Relaxed point defects in BiTe2Mg2 (P-3m1)

Each is one defect in a periodic cell, named by the atoms that it adds and removes. Nearby atoms may have rearranged, and its site needn't be the most stable one. Unless it was free, the lattice is the bulk crystal's, which may come from another functional.

One Mg vacancy (Bi14Mg27Te28), relaxed in r2SCAN+rVV10:
69
Lattice="-9.1894 -7.9582 0 11.4867 -3.9791 0 -20.6761 -3.9791 18.4664" pbc="T T T"
Bi -4.589 -5.317 0.644
Bi 0.007 -5.294 0.644
Bi 9.176 -5.305 0.644
Bi -2.283 -9.288 0.667
Bi 2.297 -9.285 0.683
Bi 4.584 -5.316 0.667
Bi 2.293 -1.312 0.667
Te -2.306 -11.952 3.736
Te -4.578 -7.959 3.736
Te 2.289 -3.964 3.736
Te -9.193 -7.952 3.759
Te 0.007 -7.958 3.759
Te -6.895 -3.985 3.759
Te -2.297 -3.979 3.755
Mg -9.196 -10.601 4.583
Mg -4.595 -10.611 4.565
Mg -11.501 -6.636 4.576
Mg -6.881 -6.642 4.576
Mg -2.285 -6.631 4.583
Mg 2.301 -6.617 4.576
Mg -4.6 -2.664 4.583
Mg -6.897 -11.92 6.665
Mg -13.797 -7.971 6.665
Mg -4.577 -7.963 6.665
Mg 0.012 -7.961 6.705
Mg -9.193 -7.947 6.705
Mg -6.9 -3.988 6.705
Mg -2.297 -3.979 6.687
Te -11.511 -6.642 7.449
Te -6.871 -6.648 7.449
Te -9.186 -2.626 7.449
Te -13.786 -10.615 7.47
Te -9.192 -10.607 7.47
Te -4.595 -10.611 7.457
Te -2.293 -6.632 7.47
Te -9.189 -5.305 10.599
Te -9.193 -13.335 11.112
Te -16.085 -9.342 11.106
Te -11.424 -9.252 11.112
Te -6.94 -9.253 11.106
Te -13.732 -5.28 11.106
Te -4.655 -5.267 11.112
Mg -11.487 -11.937 11.834
Mg -18.384 -7.959 11.828
Mg -13.781 -7.962 11.828
Mg -4.593 -7.953 11.828
Mg -16.321 -12.065 11.926
Mg -9.18 -7.687 11.926
Mg -11.256 -4.123 11.926
Mg -13.87 -13.192 13.991
Mg -20.695 -9.395 13.991
Mg -16.044 -9.378 13.987
Mg -6.992 -9.271 13.987
Mg -11.382 -9.246 13.991
Mg -13.722 -5.226 13.987
Te -20.548 -12.023 14.758
Te -16.22 -12.005 14.758
Te -11.487 -11.937 14.763
Te -18.373 -7.984 14.752
Te -13.765 -7.94 14.752
Te -9.179 -7.804 14.758
Te -16.107 -3.972 14.752
Bi -20.652 -14.578 17.565
Bi -16.104 -14.575 17.565
Bi -22.951 -10.626 17.564
Bi -18.38 -10.637 17.565
Bi -13.808 -10.623 17.564
Bi -20.675 -6.605 17.564
Bi -16.081 -6.632 17.597
